Relaxed point defects in Si3As2Sb (C2/m)

Each is one defect in a periodic cell, named by the atoms that it adds and removes. Nearby atoms may have rearranged, and its site needn't be the most stable one. Unless it was free, the lattice is the bulk crystal's, which may come from another functional.

Si in place of one As atom (As15Sb8Si25, charge +1), loosely relaxed in r2SCAN+rVV10:
48
Lattice="-8.2868 5.6639 0.177 -2.88 3.7759 9.5254 8.2868 9.4398 -0.177" pbc="T T T"
Sb 2.483 13.161 0.193
Sb 2.5 5.662 0.265
Sb 2.477 9.406 0.257
Sb -5.781 7.548 0.383
Si 0.836 3.762 0.794
Si 0.798 7.525 0.817
Si 0.801 11.293 0.785
Si -7.428 5.639 0.96
Si 3.197 13.111 2.683
Si 3.135 9.393 2.776
Si -5.092 7.618 2.877
As -0.196 3.768 2.961
As -0.229 7.533 3.001
Si -5.131 11.326 2.959
As -0.201 11.33 2.975
As -0.173 15.092 2.952
As 4.605 11.243 3.169
As -3.662 9.472 3.375
As -3.702 13.197 3.37
Si -4.026 5.646 3.479
Si 1.051 5.664 3.806
Si 1.031 9.441 3.812
Si 1.076 13.216 3.766
Si -7.215 7.55 3.94
Si 4.381 11.317 5.538
Si -3.914 9.457 5.737
Si -3.952 13.216 5.731
Si -3.768 5.668 5.771
As 0.888 13.241 6.117
As 0.803 5.674 6.166
As 0.805 9.471 6.17
As -7.411 7.553 6.298
As -2.606 3.737 6.569
As -2.615 7.608 6.582
Si 2.229 7.569 6.573
Si 2.273 11.333 6.562
As -2.688 11.353 6.574
As -2.68 15.095 6.558
Si -5.984 5.679 6.699
Si -6.033 9.464 6.749
Si 4.601 13.21 8.543
Si -3.701 7.579 8.734
Si -3.742 11.348 8.746
Si -3.741 15.109 8.721
Sb 2.896 11.349 9.085
Sb -5.353 5.668 9.224
Sb -5.402 9.441 9.282
Sb -5.424 13.234 9.271

Sb in place of one Si atom (As16Sb9Si23, charge -1), loosely relaxed in r2SCAN+rVV10:
48
Lattice="-8.2868 5.6639 0.177 -2.88 3.7759 9.5254 8.2868 9.4398 -0.177" pbc="T T T"
Sb 2.491 5.601 0.271
Sb 2.482 9.429 0.262
Sb 2.543 13.261 0.315
Si 0.734 3.782 0.796
Si 0.825 7.515 0.783
Si 0.845 11.361 0.805
Si -7.527 5.63 0.987
Sb -4.777 7.528 2.477
Si 3.141 9.431 2.788
Si 3.256 13.194 2.838
As -0.126 3.719 3.029
As -0.19 7.529 2.96
Si -5.061 11.341 2.957
As -0.162 11.37 2.993
As -0.116 15.144 3.032
As 4.594 11.269 3.231
As -3.694 13.242 3.389
As -3.425 5.434 3.533
As -3.454 9.662 3.45
Si 1.103 5.661 3.756
Si 1.033 9.437 3.791
Si 1.126 13.243 3.814
Si -7.014 7.541 3.893
Si 4.317 11.295 5.593
Si -3.897 9.486 5.739
Si -3.85 5.614 5.841
Si -3.957 13.213 5.752
As 0.812 5.683 6.09
As 0.742 9.431 6.135
As -7.358 7.55 6.234
As 0.825 13.238 6.162
Si 2.214 7.567 6.573
Si 2.192 11.296 6.566
As -2.685 11.357 6.602
As -2.719 15.093 6.589
As -2.708 3.702 6.734
As -2.709 7.567 6.672
Si -6.028 9.483 6.69
Si -5.989 5.653 6.784
Si 4.447 13.142 8.656
Si -3.846 7.625 8.791
Si -3.755 11.325 8.753
Si -3.748 15.134 8.77
Sb -1.028 5.654 9.041
Sb 2.74 11.268 9.095
Sb -5.551 9.52 9.217
Sb -5.447 5.673 9.327
Sb -5.404 13.225 9.281

Sb in place of one Si atom (As16Sb9Si23, charge -3), relaxed in r2SCAN+rVV10:
48
Lattice="-8.2868 5.6639 0.177 -2.88 3.7759 9.5254 8.2868 9.4398 -0.177" pbc="T T T"
Sb 2.78 13.112 0.113
Sb 2.502 5.692 0.244
Sb -5.499 7.68 0.297
Sb 2.566 9.399 0.266
Si 0.948 11.369 0.731
Si 0.902 3.721 0.752
Si 0.824 7.58 0.799
Sb -7.433 5.707 1.287
Si 3.023 13.27 2.699
Si 3.161 9.431 2.776
As -0.202 3.782 2.893
Si -5.275 7.502 2.887
Si -5.159 11.311 2.939
As -0.182 11.326 2.884
As -0.214 7.571 2.982
As 4.492 11.375 3.195
As -3.787 5.663 3.351
As -3.797 9.393 3.394
As -3.713 13.179 3.378
As -0.73 15.112 3.587
Si 1.025 5.661 3.766
Si 1.046 9.463 3.769
Si 0.872 13.306 3.758
Si -7.436 7.467 3.907
Si 4.423 11.293 5.545
Si -3.953 5.645 5.71
Si -3.871 13.218 5.744
Si -3.935 9.434 5.755
As 0.877 5.69 6.139
As 0.869 9.464 6.13
As 0.881 13.155 6.139
As -7.433 7.586 6.291
As -2.626 3.763 6.465
As -2.71 7.529 6.55
As -2.545 15.078 6.475
Si 2.3 7.586 6.579
As -2.678 11.312 6.592
Si 2.333 11.309 6.597
Si -6.048 5.659 6.755
Si -6.021 9.447 6.779
Si 4.617 13.225 8.486
Si -3.712 7.523 8.747
Si -3.609 15.05 8.677
Si -3.761 11.351 8.77
Sb 3.017 11.297 9.095
Sb -5.421 5.648 9.277
Sb -5.418 9.427 9.302
Sb -5.445 13.271 9.294

Sb in place of one Si atom (As16Sb9Si23, charge -5), loosely relaxed in r2SCAN+rVV10:
48
Lattice="-8.2868 5.6639 0.177 -2.88 3.7759 9.5254 8.2868 9.4398 -0.177" pbc="T T T"
Sb 2.515 5.637 0.293
Sb -5.744 7.665 0.331
Sb 2.467 9.535 0.269
Si 0.794 3.799 0.805
Si 0.889 7.591 0.782
Si 0.974 11.656 1.086
Sb -7.416 5.271 1.197
Si 2.774 12.937 2.453
Si 3.066 9.418 2.763
Si -5.348 7.413 2.882
As -0.243 3.807 2.991
As -0.202 7.503 2.951
Si -5.127 11.249 2.975
As -0.502 11.217 3.133
As 4.454 11.298 3.168
As -4.015 5.491 3.331
As -3.841 9.281 3.383
As -3.769 13.186 3.375
As -0.687 15.199 3.438
Si 0.733 13.208 3.715
Si 1.052 5.648 3.777
Si 0.948 9.438 3.779
Si -7.436 7.481 3.965
Si 4.388 11.273 5.521
Si -4.003 5.631 5.683
Si -3.894 9.429 5.744
Si -3.824 13.211 5.747
As 0.866 13.175 6.129
As 0.903 5.706 6.15
As 0.895 9.378 6.158
As -7.375 7.596 6.338
As -2.545 11.307 6.445
As -2.675 3.757 6.457
As -2.758 7.499 6.602
Si 2.293 11.283 6.569
As -2.57 15.1 6.562
Si -6.045 5.641 6.78
Si -5.973 9.485 6.789
Si -5.91 13.217 6.799
Si 4.608 13.19 8.471
Si -3.61 11.21 8.671
Si -3.822 7.562 8.794
Si -3.476 15.122 8.855
Sb 2.972 11.28 9.059
Sb -5.437 5.598 9.317
Sb -5.542 9.47 9.34
Sb -5.178 13.189 9.297
Sb -7.992 7.5 9.579

Sb in place of one Si atom (As16Sb9Si23, charge -7), loosely relaxed in r2SCAN+rVV10:
48
Lattice="-8.2868 5.6639 0.177 -2.88 3.7759 9.5254 8.2868 9.4398 -0.177" pbc="T T T"
Sb -4.935 3.592 0.127
Sb 2.461 9.604 0.246
Sb 2.648 5.585 0.274
Sb -6.044 7.624 0.397
Si 0.999 7.563 0.679
Sb 0.813 14.443 0.678
Si 0.691 3.921 0.91
Si 0.882 11.65 1.133
Si 2.799 12.84 2.484
As -0.161 7.506 2.831
Si 3.081 9.469 2.771
Si -5.382 7.499 2.888
Si -5.162 11.268 2.988
As -0.394 3.805 3.116
As -0.475 11.258 3.19
As -4.062 5.599 3.305
As -0.541 15.177 3.256
As -3.86 9.322 3.417
As 4.433 11.297 3.386
As -3.813 13.233 3.427
Si 0.985 5.629 3.741
Si 0.962 9.425 3.743
Si 0.814 13.23 3.757
Si -7.444 7.514 3.973
Si -3.874 5.686 5.63
Si -3.908 9.512 5.785
Si -3.854 13.299 5.801
Si 4.445 11.538 5.854
As -2.301 3.984 6.104
As 0.855 5.73 6.126
As 0.895 9.369 6.116
As 0.879 13.233 6.156
As -7.301 7.545 6.336
As -2.532 11.4 6.38
As -2.771 7.614 6.642
Si 2.265 11.325 6.678
Si -5.909 5.593 6.781
Si -6.015 9.511 6.786
Si -5.94 13.195 6.811
As -2.692 15.205 6.751
Si 4.615 12.823 8.006
Si -3.503 11.099 8.587
Si -3.844 7.541 8.826
Si -3.673 15.16 8.983
Sb 2.586 11.175 9.239
Sb -5.194 5.356 9.263
Sb -5.603 9.437 9.347
Sb -5.115 13.016 9.29

Sb in place of one Si atom (As16Sb9Si23, charge -2, atomic moments summing to 0.3 μB), relaxed in r2SCAN+rVV10:
48
Lattice="-8.2868 5.6639 0.177 -2.88 3.7759 9.5254 8.2868 9.4398 -0.177" pbc="T T T"
Sb 2.497 5.689 0.24
Sb 2.697 13.101 0.159
Sb -5.471 7.703 0.3
Sb 2.542 9.401 0.27
Si 0.913 3.72 0.74
Si 0.907 11.338 0.746
Si 0.816 7.565 0.812
Sb -7.435 5.736 1.214
Si 3.048 13.242 2.736
Si 3.163 9.421 2.778
As -0.192 3.765 2.888
Si -5.248 7.508 2.894
Si -5.152 11.31 2.938
As -0.186 11.316 2.909
As -0.221 7.557 2.993
As 4.513 11.354 3.188
As -3.773 5.657 3.34
As -3.79 9.39 3.394
As -3.701 13.179 3.371
As -0.657 15.092 3.544
Si 1.033 5.654 3.767
Si 1.05 9.446 3.774
Si 0.909 13.274 3.801
Si -7.395 7.479 3.943
Si 4.404 11.298 5.537
Si -3.967 5.663 5.697
Si -3.879 13.229 5.736
Si -3.943 9.442 5.752
As 0.863 5.696 6.139
As 0.853 9.453 6.136
As 0.874 13.166 6.171
As -7.449 7.602 6.316
As -2.656 3.782 6.47
As -2.705 7.541 6.532
As -2.549 15.097 6.464
Si 2.293 7.585 6.576
As -2.686 11.324 6.588
Si 2.315 11.3 6.593
Si -6.057 5.676 6.747
Si -6.024 9.462 6.785
Si 4.581 13.219 8.466
Si -3.697 7.53 8.732
Si -3.625 15.061 8.663
Si -3.751 11.359 8.766
Sb 3.001 11.301 9.09
Sb -5.405 5.656 9.262
Sb -5.383 9.436 9.304
Sb -5.435 13.262 9.289

Sb in place of one Si atom (As16Sb9Si23, charge -4, atomic moments summing to 0.4 μB), relaxed in r2SCAN+rVV10:
48
Lattice="-8.2868 5.6639 0.177 -2.88 3.7759 9.5254 8.2868 9.4398 -0.177" pbc="T T T"
Sb 2.494 5.691 0.303
Sb -5.65 7.651 0.334
Sb 2.408 9.533 0.32
Si 0.838 3.775 0.772
Si 0.818 7.585 0.833
Si 0.933 11.637 1.005
Sb -7.3 5.323 1.104
Si 2.831 13.076 2.48
Si 3.056 9.411 2.804
As -0.229 3.775 2.946
Si -5.298 7.451 2.895
As -0.251 7.496 3.009
Si -5.147 11.274 2.984
As -0.445 11.221 3.103
As 4.416 11.313 3.171
As -3.935 5.535 3.31
As -3.819 9.327 3.395
As -3.762 13.19 3.394
As -0.65 15.143 3.382
Si 0.781 13.206 3.749
Si 1.03 5.634 3.793
Si 0.94 9.422 3.826
Si -7.413 7.46 3.944
Si 4.363 11.275 5.518
Si -3.999 5.618 5.664
Si -3.908 9.429 5.753
Si -3.863 13.206 5.764
As 0.853 13.173 6.147
As 0.873 5.677 6.163
As 0.86 9.39 6.199
As -7.392 7.576 6.327
As -2.667 3.746 6.418
As -2.589 11.308 6.506
As -2.748 7.493 6.562
Si 2.282 11.285 6.588
As -2.602 15.097 6.553
Si -6.04 5.634 6.77
Si -5.992 9.463 6.786
Si -5.959 13.21 6.809
Si 4.652 13.184 8.441
Si -3.67 11.241 8.714
Si -3.776 7.541 8.762
Si -3.534 15.116 8.817
Sb 2.99 11.311 9.071
Sb -5.389 5.589 9.3
Sb -5.511 9.429 9.327
Sb -5.249 13.215 9.31
Sb -7.994 7.401 9.572

Sb in place of one Si atom (As16Sb9Si23, charge -6, atomic moments summing to 0.3 μB), relaxed in r2SCAN+rVV10:
48
Lattice="-8.2868 5.6639 0.177 -2.88 3.7759 9.5254 8.2868 9.4398 -0.177" pbc="T T T"
Sb -4.97 3.631 0.115
Sb 2.632 5.577 0.268
Sb 2.47 9.555 0.261
Sb -6.03 7.549 0.405
Si 0.965 7.529 0.693
Sb 0.71 14.53 0.658
Si 0.705 3.862 0.904
Si 0.927 11.6 1.106
Si 2.795 12.915 2.467
Si 3.067 9.442 2.782
Si -5.37 7.485 2.908
As -0.182 7.498 2.852
Si -5.169 11.269 2.982
As -0.393 3.807 3.116
As -0.454 11.25 3.176
As -4.044 5.588 3.317
As 4.403 11.305 3.336
As -0.535 15.161 3.257
As -3.852 9.326 3.404
As -3.806 13.217 3.422
Si 0.99 5.638 3.77
Si 0.957 9.41 3.781
Si 0.835 13.219 3.782
Si -7.434 7.52 3.989
Si -3.838 5.655 5.653
Si -3.905 9.5 5.772
Si 4.461 11.514 5.775
Si -3.851 13.293 5.794
As -2.262 3.929 6.073
As 0.866 5.718 6.148
As 0.894 9.391 6.148
As 0.898 13.226 6.18
As -7.287 7.527 6.344
As -2.527 11.386 6.391
As -2.757 7.611 6.644
Si 2.308 11.334 6.682
As -2.663 15.199 6.72
Si -5.874 5.569 6.814
Si -6.005 9.491 6.785
Si -5.943 13.215 6.805
Si 4.491 12.925 7.974
Si -3.541 11.124 8.594
Si -3.84 7.565 8.818
Si -3.644 15.178 8.949
Sb 2.634 11.177 9.233
Sb -5.307 5.472 9.327
Sb -5.593 9.441 9.338
Sb -5.13 13.077 9.281

As in place of one Si atom (As17Sb8Si23, charge -1), relaxed in r2SCAN+rVV10:
48
Lattice="-8.2868 5.6639 0.177 -2.88 3.7759 9.5254 8.2868 9.4398 -0.177" pbc="T T T"
Sb 2.527 5.692 0.229
Sb -5.518 7.643 0.319
Sb 2.509 9.472 0.269
Sb 2.481 13.225 0.251
Si 0.944 3.735 0.731
Si 0.836 7.569 0.794
Si 0.811 11.358 0.795
As -7.487 5.771 1.072
Si 3.154 9.431 2.78
Si 3.081 13.227 2.788
As -0.152 3.742 2.893
Si -5.174 7.501 2.908
Si -5.122 11.308 2.931
As -0.205 7.53 2.976
As -0.21 11.301 2.978
As 4.543 11.341 3.191
As -0.474 15.072 3.292
As -3.724 5.635 3.363
As -3.744 9.387 3.381
As -3.695 13.197 3.363
Si 1.063 5.642 3.765
Si 1.046 9.419 3.792
Si 0.962 13.234 3.827
Si -7.297 7.488 3.961
Si 4.356 11.317 5.545
Si -3.946 5.663 5.718
Si -3.932 9.439 5.737
Si -3.912 13.233 5.726
As 0.843 5.675 6.132
As 0.816 9.437 6.152
As 0.832 13.199 6.191
As -7.455 7.581 6.328
As -2.687 3.776 6.536
As -2.674 7.546 6.518
As -2.614 15.116 6.487
Si 2.262 7.566 6.568
As -2.691 11.338 6.559
Si 2.26 11.31 6.592
Si -6.045 5.674 6.748
Si -6.02 9.452 6.77
Si 4.575 13.199 8.535
Si -3.657 7.539 8.718
Si -3.728 11.353 8.743
Si -3.689 15.073 8.679
Sb 2.946 11.314 9.098
Sb -5.365 5.671 9.257
Sb -5.348 9.433 9.285
Sb -5.441 13.218 9.279

As in place of one Si atom (As17Sb8Si23, charge -3), loosely relaxed in r2SCAN+rVV10:
48
Lattice="-8.2868 5.6639 0.177 -2.88 3.7759 9.5254 8.2868 9.4398 -0.177" pbc="T T T"
Sb 2.527 5.704 0.229
Sb 2.603 13.22 0.173
Sb -5.556 7.62 0.293
Sb 2.562 9.439 0.275
Si 0.916 3.731 0.739
Si 0.837 7.591 0.785
Si 0.888 11.369 0.77
As -7.403 5.778 1.172
Si 3.028 13.257 2.741
Si 3.164 9.428 2.784
As -0.188 3.762 2.881
Si -5.252 7.485 2.883
Si -5.156 11.322 2.929
As -0.203 11.317 2.934
As -0.206 7.571 2.966
As 4.497 11.379 3.219
As -3.771 5.641 3.367
As -3.805 9.389 3.378
As -3.698 13.18 3.374
As -0.635 15.073 3.4
Si 1.024 5.658 3.749
Si 1.045 9.454 3.771
Si 0.891 13.272 3.787
Si -7.402 7.46 3.893
Si 4.405 11.315 5.578
Si -3.942 5.642 5.73
Si -3.93 9.432 5.74
Si -3.872 13.212 5.733
As 0.872 5.678 6.121
As 0.869 9.458 6.133
As 0.861 13.168 6.161
As -7.426 7.573 6.282
As -2.633 3.77 6.532
As -2.7 7.534 6.537
As -2.582 15.089 6.496
Si 2.295 7.57 6.562
As -2.664 11.306 6.557
Si 2.313 11.319 6.619
Si -6.037 5.653 6.773
Si -6.02 9.444 6.758
Si 4.666 13.217 8.596
Si -3.693 7.533 8.735
Si -3.743 11.335 8.743
Si -3.653 15.059 8.696
Sb 2.987 11.31 9.128
Sb -5.384 5.663 9.29
Sb -5.409 9.413 9.284
Sb -5.446 13.248 9.271

As in place of one Si atom (As17Sb8Si23, charge -5), loosely relaxed in r2SCAN+rVV10:
48
Lattice="-8.2868 5.6639 0.177 -2.88 3.7759 9.5254 8.2868 9.4398 -0.177" pbc="T T T"
Sb 2.484 9.384 0.328
Sb 2.581 13.266 0.309
Sb 2.464 5.582 0.389
Si 0.763 3.724 0.803
Si 0.895 11.37 0.767
Si 0.791 7.527 0.907
Si -7.422 5.679 0.994
Si 3.254 13.243 2.837
Si 3.145 9.399 2.864
As -0.142 11.4 2.913
As -0.267 3.775 3.007
Si -4.975 10.821 3.044
As -0.134 15.118 2.998
As -0.124 7.52 3.099
As -5.025 8.159 3.23
As 4.539 11.289 3.239
As -3.666 5.6 3.401
As -3.871 13.11 3.443
Si 1.187 5.567 3.758
Si 1.021 9.466 3.805
As -2.787 10.243 3.778
Si 1.117 13.253 3.766
Si -7.196 7.626 3.969
Si -4.093 9.027 5.293
Si 4.292 11.3 5.591
Si -3.894 5.559 5.708
Si -3.955 13.168 5.797
As 0.884 5.624 6.102
As 0.804 13.244 6.132
As 0.742 9.459 6.162
As -7.448 7.553 6.341
As -2.73 7.464 6.527
As -2.728 3.682 6.644
Si 2.22 7.567 6.607
Si 2.184 11.321 6.595
As -2.759 15.097 6.58
Si -6.006 5.662 6.727
Si -5.948 9.428 6.69
As -2.802 11.344 6.691
Si 4.555 13.157 8.634
Si -3.749 7.599 8.709
Si -3.769 11.394 8.837
Si -3.743 15.107 8.782
Sb 2.806 11.31 9.117
Sb -5.465 9.466 9.247
Sb -5.376 5.674 9.266
Sb -5.492 13.258 9.369
Sb -8.946 11.331 9.546

As in place of one Si atom (As17Sb8Si23, charge -2, atomic moments summing to 0.3 μB), loosely relaxed in r2SCAN+rVV10:
48
Lattice="-8.2868 5.6639 0.177 -2.88 3.7759 9.5254 8.2868 9.4398 -0.177" pbc="T T T"
Sb 2.527 5.694 0.233
Sb 2.552 13.211 0.212
Sb -5.553 7.63 0.31
Sb 2.533 9.452 0.276
Si 0.919 3.735 0.735
Si 0.837 7.576 0.793
Si 0.851 11.361 0.783
As -7.434 5.763 1.109
Si 3.161 9.425 2.784
Si 3.052 13.235 2.77
As -0.183 3.755 2.887
Si -5.225 7.495 2.9
Si -5.143 11.315 2.933
As -0.206 7.552 2.974
As -0.208 11.307 2.955
As 4.522 11.356 3.202
As -3.756 5.64 3.357
As -3.783 9.385 3.378
As -3.695 13.185 3.37
As -0.562 15.076 3.36
Si 1.039 5.65 3.756
Si 1.047 9.439 3.783
Si 0.922 13.252 3.809
Si -7.362 7.48 3.933
Si 4.384 11.316 5.559
Si -3.95 5.654 5.717
Si -3.934 9.437 5.738
Si -3.888 13.221 5.73
As 0.86 5.681 6.126
As 0.848 9.449 6.144
As 0.853 13.184 6.178
As -7.441 7.58 6.311
As -2.655 3.778 6.519
As -2.693 7.541 6.523
As -2.595 15.103 6.49
Si 2.283 7.571 6.564
As -2.675 11.32 6.559
Si 2.293 11.315 6.605
Si -6.04 5.666 6.766
Si -6.021 9.451 6.764
Si 4.638 13.212 8.552
Si -3.681 7.539 8.722
Si -3.733 11.345 8.743
Si -3.668 15.066 8.686
Sb 2.982 11.319 9.111
Sb -5.364 5.662 9.279
Sb -5.378 9.427 9.285
Sb -5.437 13.237 9.274

As in place of one Si atom (As33Sb16Si47, charge +1), relaxed in r2SCAN+rVV10:
96
Lattice="-8.2868 -9.4398 0.177 5.4068 -9.4398 9.3484 -11.1669 1.888 9.7023" pbc="T T T"
As -7.485 -9.436 0.952
Si -5.113 -7.552 2.979
Si -5.12 -3.771 2.964
As -0.195 -3.782 2.99
As -8.502 -9.439 3.204
As -8.481 -5.658 3.16
As -3.679 -9.435 3.368
As -3.688 -5.657 3.374
As -3.687 -1.884 3.372
Si -7.224 -11.342 3.986
Si -7.224 -7.536 3.985
Si -7.225 -3.766 3.978
Si -3.943 -13.212 5.736
Si -3.939 -9.438 5.738
Si -3.944 -5.662 5.742
Si -3.945 -1.89 5.735
Si -12.23 -7.555 5.91
As 0.798 -5.663 6.167
As -7.482 -11.331 6.347
As -7.484 -7.558 6.345
As -7.483 -3.778 6.339
As -7.484 0 6.334
As -2.684 -11.327 6.547
As -2.685 -7.549 6.55
Si 2.231 -7.549 6.566
As -2.695 -3.774 6.564
As -10.975 -9.443 6.723
Si -6.046 -9.441 6.748
As -10.975 -5.667 6.724
Si -6.052 -5.663 6.75
Si -6.054 -1.885 6.74
Si -6.048 -13.22 6.753
Si -14.336 -7.554 6.921
Si -3.707 -15.091 8.711
Si -3.711 -11.334 8.716
Si -3.712 -7.552 8.721
Si -3.726 -3.779 8.733
Si -11.991 -9.442 8.897
Si -11.996 -5.67 8.894
Si -12.009 -1.897 8.898
Sb 2.893 -11.351 9.09
Sb -5.387 -16.964 9.264
Sb -5.38 -13.215 9.263
Sb -5.371 -9.447 9.254
Sb -5.383 -5.67 9.26
Sb -5.385 -1.877 9.25
Sb -13.655 -7.558 9.43
Sb -13.671 -3.794 9.427
Sb -0.379 -13.208 9.799
Sb -0.385 -9.434 9.805
Sb -8.678 -15.097 9.979
Sb -8.67 -11.327 9.984
Sb -8.673 -7.55 9.983
Sb -8.663 -3.782 9.977
Sb -8.652 -0.045 9.981
Sb -16.925 -5.62 10.157
Si -2.056 -15.089 10.34
Si -2.051 -11.322 10.335
Si -2.051 -7.548 10.339
Si -10.341 -13.208 10.521
Si -10.334 -9.441 10.518
Si -10.339 -5.665 10.515
Si -10.35 -1.91 10.522
Si 0.287 -9.437 12.314
Si -8.001 -15.099 12.488
Si -7.998 -11.326 12.493
As -3.075 -11.325 12.505
Si -8.001 -7.552 12.491
As -3.079 -7.549 12.506
Si -7.998 -3.779 12.491
As -11.366 -13.214 12.69
Si -16.279 -9.435 12.681
As -11.362 -9.441 12.685
As -11.362 -5.664 12.685
As -6.57 -16.986 12.896
As -6.565 -13.212 12.895
As -6.564 -9.435 12.901
As -6.564 -5.665 12.898
As -14.854 -11.326 13.071
Si -1.822 -9.434 13.32
Si -10.11 -15.103 13.499
Si -10.107 -11.327 13.502
Si -10.108 -7.553 13.501
Si -10.103 -3.785 13.507
Si -6.825 -13.223 15.256
Si -6.829 -9.449 15.261
Si -6.826 -5.657 15.259
As -10.366 -15.111 15.862
As -10.371 -11.338 15.866
As -10.363 -7.555 15.867
As -5.576 -11.333 16.081
As -5.564 -7.553 16.077
As -13.851 -13.215 16.246
Si -8.934 -13.222 16.264
Si -8.939 -9.448 16.269
Si -6.675 -7.55 18.186

Si in place of one Sb atom (As32Sb15Si49, charge -1), relaxed in r2SCAN+rVV10:
96
Lattice="-8.2868 -9.4398 0.177 5.4068 -9.4398 9.3484 -11.1669 1.888 9.7023" pbc="T T T"
Si -7.34 -9.282 0.987
Si -5.181 -7.551 2.83
Si -5.115 -3.784 2.952
As -0.183 -3.772 2.981
As -8.473 -9.439 3.134
As -8.474 -5.674 3.128
As -3.72 -9.412 3.351
As -3.72 -5.686 3.353
As -3.685 -1.892 3.373
Si -7.221 -11.314 3.963
Si -7.222 -7.554 3.973
Si -7.226 -3.799 3.957
Si -3.93 -13.223 5.731
Si -3.959 -9.433 5.709
Si -3.961 -5.677 5.71
Si -3.945 -1.893 5.733
Si -12.239 -7.557 5.918
As 0.825 -5.67 6.163
As -7.467 -11.345 6.334
As -7.491 -7.561 6.344
As -7.482 -3.782 6.326
As -7.485 -0.013 6.334
As -2.692 -11.317 6.53
As -2.7 -7.554 6.539
As -2.698 -3.791 6.534
Si 2.264 -7.551 6.573
As -10.981 -9.443 6.733
Si -6.055 -9.442 6.742
As -10.991 -5.667 6.743
Si -6.059 -5.673 6.74
Si -6.051 -1.896 6.745
Si -6.027 -13.225 6.755
Si -14.349 -7.555 6.928
Si -3.633 -15.126 8.741
Si -3.695 -11.328 8.71
Si -3.711 -7.555 8.714
Si -3.707 -3.78 8.712
Si -12.011 -9.433 8.903
Si -12.019 -5.664 8.914
Si -11.998 -1.9 8.908
Sb 2.958 -11.306 9.095
Sb -5.336 -16.995 9.246
Sb -5.366 -9.45 9.247
Sb -5.374 -5.665 9.247
Sb -5.319 -13.242 9.258
Sb -5.374 -1.899 9.253
Sb -13.695 -7.551 9.437
Sb -13.683 -3.772 9.448
Sb -0.38 -13.264 9.799
Sb -0.377 -9.454 9.8
Sb -8.665 -15.111 9.982
Sb -8.675 -11.326 9.985
Sb -8.669 -7.54 9.981
Sb -8.673 -3.758 9.977
Sb -16.962 -9.393 10.154
Si -1.932 -15.259 10.332
Si -2.029 -11.359 10.325
Si -2.044 -7.564 10.331
Si -16.989 -5.664 10.264
Si -10.332 -13.224 10.514
Si -10.336 -9.432 10.513
Si -10.337 -5.652 10.517
Si -10.324 -1.856 10.512
Si 0.292 -9.449 12.308
Si -8.001 -15.108 12.493
Si -7.995 -11.325 12.493
As -3.063 -11.339 12.493
As -3.064 -7.555 12.505
Si -7.993 -7.549 12.488
Si -7.992 -3.769 12.483
As -11.349 -13.215 12.691
Si -16.281 -9.431 12.653
As -11.35 -9.437 12.691
As -11.35 -5.661 12.694
As -6.571 -16.994 12.903
As -6.572 -13.217 12.906
As -6.563 -9.435 12.903
As -6.562 -5.658 12.891
As -14.85 -11.321 13.071
Si -1.815 -9.45 13.318
Si -10.102 -15.107 13.517
Si -10.096 -11.324 13.511
Si -10.094 -7.549 13.508
Si -10.095 -3.769 13.501
Si -6.834 -13.217 15.27
Si -6.811 -9.436 15.269
Si -6.8 -5.665 15.258
As -10.381 -15.109 15.883
As -10.347 -11.321 15.876
As -10.341 -7.549 15.872
As -5.569 -11.335 16.083
As -5.544 -7.552 16.07
As -13.83 -13.217 16.24
Si -8.939 -13.224 16.288
Si -8.908 -9.431 16.294
Si -6.516 -7.541 18.273
